Relaxed crystal structures

SnGe4O9 (C2), relaxed in HSE06:
{"group": "C2", "cell": {"a": 7.397, "b": 11.54, "c": 4.645, "beta": 114.75}, "sites": [["Sn", "2a", 0, 0, 0], ["Ge", "2a", 0, 0.7097, 0], ["Ge", "2b", 0, 0.5332, 0.5], ["Ge", "4c", 0.2196, 0.3126, 0.318], ["O", "2a", 0, 0.2731, 0], ["O", "4c", 0.1065, 0.8398, 0.8446], ["O", "4c", 0.1291, 0.6004, 0.8618], ["O", "4c", 0.1966, 0.4447, 0.4946], ["O", "4c", 0.2189, 0.7076, 0.3921]]}

SnGe4O9 (P321), relaxed in HSE06:
{"group": "P321", "cell": {"a": 11.391, "c": 4.77}, "sites": [["Sn", "3e", 0.6809, 0, 0], ["Ge", "1a", 0, 0, 0], ["Ge", "2d", "1/3", "2/3", 0.1122], ["Ge", "3f", 0.1817, 0, 0.5], ["Ge", "6g", 0.4921, 0.1499, 0.3957], ["O", "3f", 0.4862, 0, 0.5], ["O", "6g", 0.061, 0.9071, 0.2371], ["O", "6g", 0.6031, 0.1804, 0.1182], ["O", "6g", 0.5117, 0.2605, 0.6661], ["O", "6g", 0.325, 0.1094, 0.2936]]}
